Relaxed structures: P-3m1 La2O2Se(01-11) on Pm-3m PbTiO3(100)

2 cells of La2O2Se(01-11) on 4 of PbTiO3(100), with [2-1-10] along [010]; the film is strained by −1.5% and −3.5% in the plane and +2.1% along its normal. The learned potential PET-MAD placed the film on the substrate, for up to three pairs of terminations. DFT then relaxed up to 6 Å on each side of the interface, with the rest of the substrate held and the rest of the film rigid, and the same atoms of each slab alone.

The interface (24 La, 84 O, 20 Pb, 12 Se and 20 Ti atoms), relaxed in r2SCAN+rVV10:
160
Lattice="3.9296 0 0 0 15.7183 0 0 0 50.4" pbc="T T F"
Pb 0.438 0.048 6.694
O 1.829 1.958 6.679
Pb 0.438 3.977 6.694
O 1.829 5.888 6.679
Pb 0.438 7.907 6.694
O 1.829 9.817 6.679
Pb 0.438 11.836 6.694
O 1.829 13.747 6.679
O 3.89 1.934 8.6
Ti 2.093 1.986 8.553
O 1.842 3.921 8.562
Ti 2.093 5.916 8.553
O 3.89 5.864 8.6
O 1.842 7.851 8.562
Ti 2.093 9.846 8.553
O 3.89 9.793 8.6
O 1.842 11.78 8.562
O 3.89 13.723 8.6
Ti 2.093 13.775 8.553
O 1.842 15.71 8.562
Pb 0.21 0.032 10.608
O 1.879 1.951 10.576
Pb 0.21 3.962 10.608
O 1.879 5.88 10.576
Pb 0.21 7.891 10.608
O 1.879 9.81 10.576
Pb 0.21 11.821 10.608
O 1.879 13.739 10.576
O 1.965 0 12.536
O 0 1.965 12.536
Ti 1.965 1.965 12.536
O 1.965 3.93 12.536
O 0 5.894 12.536
Ti 1.965 5.894 12.536
O 1.965 7.859 12.536
O 0 9.824 12.536
Ti 1.965 9.824 12.536
O 1.965 11.789 12.536
O 0 13.754 12.536
Ti 1.965 13.754 12.536
Pb 0 0 14.501
O 1.965 1.965 14.501
Pb 0 3.93 14.501
O 1.965 5.894 14.501
Pb 0 7.859 14.501
O 1.965 9.824 14.501
Pb 0 11.789 14.501
O 1.965 13.754 14.501
O 1.965 0 16.466
O 0 1.965 16.466
Ti 1.965 1.965 16.466
O 1.965 3.93 16.466
O 0 5.894 16.466
Ti 1.965 5.894 16.466
O 1.965 7.859 16.466
O 0 9.824 16.466
Ti 1.965 9.824 16.466
O 1.965 11.789 16.466
O 0 13.754 16.466
Ti 1.965 13.754 16.466
Pb 0 0 18.431
O 1.965 1.965 18.431
Pb 0 3.93 18.431
O 1.965 5.894 18.431
Pb 0 7.859 18.431
O 1.965 9.824 18.431
Pb 0 11.789 18.431
O 1.965 13.754 18.431
O 3.86 1.922 20.372
Ti 1.966 2.031 20.389
O 1.919 3.891 20.357
O 0.005 5.816 20.389
Ti 2.025 5.983 20.367
O 1.996 7.818 20.404
O 0.07 9.781 20.371
Ti 1.966 9.89 20.389
O 2.011 11.75 20.356
O 3.925 13.676 20.389
Ti 1.904 13.842 20.367
O 1.934 15.678 20.404
Pb 0.083 4.12 22.28
Pb 3.847 11.979 22.281
O 1.767 1.976 22.38
O 1.985 5.712 22.353
O 2.163 9.835 22.381
O 1.944 13.571 22.353
Pb 3.742 0.194 22.531
Pb 0.189 8.053 22.532
O 0.054 5.847 24.187
Ti 2.179 5.958 24.243
O 3.876 13.706 24.188
Ti 1.75 13.818 24.243
O 3.635 1.9 24.309
Ti 1.774 2.129 24.318
O 2.019 7.778 24.28
O 0.295 9.759 24.309
Ti 2.157 9.989 24.318
O 1.909 15.637 24.279
O 1.812 3.93 24.674
O 2.118 11.789 24.674
O 1.354 1.716 26.193
O 2.577 9.575 26.193
La 3.253 0.594 26.775
La 0.677 8.453 26.773
Se 2.746 6.155 27.02
Se 1.186 14.015 27.019
La 1.029 3.839 27.134
La 2.902 11.697 27.133
O 3.095 2.752 27.959
O 0.836 10.612 27.959
O 3.038 0.149 29.194
O 0.894 8.009 29.194
La 2.884 6.929 30.043
La 1.047 14.788 30.044
Se 0.979 4.597 30.183
Se 2.952 12.456 30.183
La 2.992 2.266 30.323
La 0.94 10.125 30.322
O 1.031 1.174 31.153
O 2.902 9.033 31.152
O 2.946 6.445 32.445
O 0.982 14.304 32.445
La 0.982 5.36 33.26
La 2.947 13.219 33.26
Se 2.948 3.03 33.407
Se 0.983 10.889 33.407
La 0.987 0.697 33.557
La 2.951 8.556 33.557
O 0.986 7.472 34.374
O 2.951 15.331 34.374
O 0.982 4.907 35.675
O 2.946 12.766 35.675
La 2.947 3.822 36.49
La 0.982 11.681 36.49
Se 0.983 1.492 36.636
Se 2.948 9.351 36.636
La 0.987 7.018 36.786
La 2.951 14.877 36.786
O 2.951 5.934 37.603
O 0.986 13.793 37.603
O 2.946 3.369 38.904
O 0.982 11.228 38.904
La 0.981 2.272 39.667
La 2.945 10.131 39.667
Se 0.981 7.787 39.825
Se 2.946 15.646 39.825
La 2.948 5.47 40.028
La 0.983 13.329 40.028
O 0.985 4.388 40.832
O 2.95 12.247 40.832
O 0.983 1.755 41.979
O 2.948 9.614 41.979
La 2.945 0.707 42.787
La 0.981 8.566 42.787
La 0.983 3.862 43.198
La 2.948 11.721 43.198
Se 2.946 6.276 43.253
Se 0.981 14.135 43.253
O 2.95 2.767 43.791
O 0.985 10.626 43.791

The strained slab of P-3m1 La2O2Se(01-11) alone (24 La, 24 O and 12 Se atoms), relaxed in r2SCAN+rVV10:
60
Lattice="3.9296 0 0 0 15.7183 0 0 0 30.72" pbc="T T F"
O 0.985 1.8 6.551
O 2.95 9.66 6.551
Se 2.95 6.161 7.13
Se 0.985 14.019 7.129
La 2.95 0.708 7.155
La 0.986 8.568 7.155
La 0.985 3.859 7.557
La 2.95 11.719 7.557
O 2.95 2.81 8.368
O 0.986 10.67 8.369
O 2.951 0.171 9.531
O 0.986 8.03 9.53
La 2.951 6.943 10.328
La 0.986 14.803 10.329
Se 0.986 4.62 10.54
Se 2.951 12.48 10.54
La 2.951 2.285 10.696
La 0.986 10.144 10.696
O 0.986 1.182 11.485
O 2.951 9.041 11.485
O 2.949 6.473 12.777
O 0.984 14.332 12.777
La 0.984 5.388 13.592
La 2.949 13.247 13.592
Se 2.95 3.058 13.738
Se 0.986 10.917 13.738
La 0.989 0.724 13.889
La 2.954 8.583 13.889
O 0.988 7.499 14.705
O 2.953 15.358 14.705
O 0.984 4.934 16.006
O 2.949 12.794 16.006
La 2.949 3.85 16.821
La 0.984 11.709 16.821
Se 0.986 1.52 16.968
Se 2.95 9.379 16.968
La 0.989 7.045 17.118
La 2.954 14.904 17.118
O 2.953 5.961 17.935
O 0.988 13.82 17.935
O 2.949 3.396 19.235
O 0.984 11.255 19.235
La 0.983 2.3 19.999
La 2.948 10.159 19.999
Se 0.984 7.815 20.157
Se 2.949 15.674 20.157
La 2.95 5.498 20.36
La 0.985 13.357 20.36
O 0.987 4.415 21.163
O 2.952 12.274 21.163
O 0.986 1.783 22.31
O 2.95 9.642 22.31
La 2.948 0.735 23.119
La 0.983 8.594 23.119
La 0.986 3.889 23.529
La 2.95 11.749 23.529
Se 2.949 6.304 23.584
Se 0.984 14.163 23.584
O 2.952 2.795 24.123
O 0.987 10.654 24.123

The interface (24 La, 84 O, 20 Pb, 12 Se and 20 Ti atoms), relaxed in r2SCAN+rVV10:
160
Lattice="3.9296 0 0 0 15.7183 0 0 0 51.2" pbc="T T F"
O 2.028 0.051 6.865
O 0.057 2.022 6.86
O 2.028 3.98 6.865
O 0.057 5.951 6.86
O 2.028 7.91 6.865
O 0.057 9.881 6.86
O 2.028 11.839 6.865
O 0.057 13.81 6.86
Ti 1.885 1.895 7.005
Ti 1.885 5.824 7.005
Ti 1.885 9.754 7.005
Ti 1.885 13.684 7.005
Pb 3.807 3.829 8.696
Pb 3.807 7.758 8.696
Pb 3.807 11.688 8.696
Pb 3.807 15.617 8.696
O 2.018 2.011 8.829
O 2.018 5.941 8.829
O 2.018 9.871 8.829
O 2.018 13.8 8.829
O 2.021 0.035 10.829
Ti 1.895 1.903 10.849
O 0.043 2.012 10.827
O 2.021 3.965 10.829
Ti 1.895 5.833 10.849
O 0.043 5.941 10.827
O 2.021 7.894 10.829
Ti 1.895 9.762 10.849
O 0.043 9.871 10.827
O 2.021 11.824 10.829
Ti 1.895 13.692 10.849
O 0.043 13.801 10.827
Pb 0 0 12.77
O 1.965 1.965 12.77
Pb 0 3.93 12.77
O 1.965 5.894 12.77
Pb 0 7.859 12.77
O 1.965 9.824 12.77
Pb 0 11.789 12.77
O 1.965 13.754 12.77
O 1.965 0 14.735
O 0 1.965 14.735
Ti 1.965 1.965 14.735
O 1.965 3.93 14.735
O 0 5.894 14.735
Ti 1.965 5.894 14.735
O 1.965 7.859 14.735
O 0 9.824 14.735
Ti 1.965 9.824 14.735
O 1.965 11.789 14.735
O 0 13.754 14.735
Ti 1.965 13.754 14.735
Pb 0 0 16.699
O 1.965 1.965 16.699
Pb 0 3.93 16.699
O 1.965 5.894 16.699
Pb 0 7.859 16.699
O 1.965 9.824 16.699
Pb 0 11.789 16.699
O 1.965 13.754 16.699
O 1.965 0 18.664
O 0 1.965 18.664
Ti 1.965 1.965 18.664
O 1.965 3.93 18.664
O 0 5.894 18.664
Ti 1.965 5.894 18.664
O 1.965 7.859 18.664
O 0 9.824 18.664
Ti 1.965 9.824 18.664
O 1.965 11.789 18.664
O 0 13.754 18.664
Ti 1.965 13.754 18.664
Pb 3.768 0.033 20.626
O 2.041 1.975 20.595
Pb 3.764 3.853 20.636
O 2.006 5.987 20.607
Pb 3.827 7.669 20.602
Pb 3.849 11.968 20.596
O 2.034 13.662 20.628
O 1.987 9.84 20.694
O 0.037 1.974 22.521
O 0.01 5.925 22.522
Ti 1.891 9.836 22.508
O 2.034 15.707 22.512
Ti 1.869 1.941 22.642
O 2.061 3.923 22.555
O 0.066 13.741 22.607
Ti 1.824 5.858 22.667
O 2.042 7.908 22.734
O 2.051 11.771 22.741
Ti 1.923 13.735 22.745
O 0.05 9.835 22.789
Pb 3.87 15.69 24.389
O 2.07 1.943 24.515
O 2.037 5.79 24.498
Pb 3.442 7.918 24.543
Pb 3.432 3.9 24.585
Pb 3.785 11.585 24.55
O 2.104 13.935 24.621
O 2.205 9.871 24.998
O 2.32 7.427 26.849
O 0.228 15.385 26.804
La 2.191 14.252 27.368
Se 2.28 4.009 27.528
La 0.369 6.393 27.485
La 2.238 9.589 27.609
Se 0.253 11.928 27.581
La 0.291 1.724 27.858
O 0.315 8.549 28.543
O 2.232 0.673 28.608
O 0.312 5.912 29.829
O 2.237 13.775 29.812
La 0.277 12.679 30.63
La 2.271 4.84 30.661
Se 0.294 2.498 30.811
Se 2.253 10.367 30.771
La 0.298 8.068 30.924
La 2.248 0.146 30.966
O 2.266 6.942 31.756
O 0.282 14.789 31.772
O 2.254 4.346 33.058
O 0.289 12.205 33.058
La 0.289 3.261 33.873
La 2.254 11.12 33.873
Se 2.256 0.931 34.02
Se 0.291 8.79 34.02
La 2.259 6.457 34.17
La 0.294 14.316 34.17
O 0.293 5.373 34.987
O 2.258 13.232 34.987
O 0.289 2.808 36.287
O 2.254 10.667 36.287
La 2.254 1.723 37.102
La 0.289 9.582 37.102
Se 2.256 7.252 37.249
Se 0.291 15.112 37.249
La 0.294 4.919 37.4
La 2.259 12.778 37.4
O 2.258 3.835 38.216
O 0.293 11.694 38.216
O 2.254 1.27 39.517
O 0.289 9.129 39.517
La 0.288 0.173 40.28
La 2.253 8.032 40.28
Se 0.289 5.688 40.438
Se 2.254 13.547 40.438
La 2.255 3.371 40.642
La 0.29 11.23 40.642
O 0.292 2.289 41.445
O 2.257 10.148 41.445
O 2.256 7.515 42.592
O 0.291 15.374 42.592
La 0.288 6.467 43.4
La 2.253 14.326 43.4
La 0.291 1.763 43.811
La 2.256 9.622 43.811
Se 2.254 4.177 43.866
Se 0.289 12.036 43.866
O 2.257 0.668 44.404
O 0.292 8.527 44.404
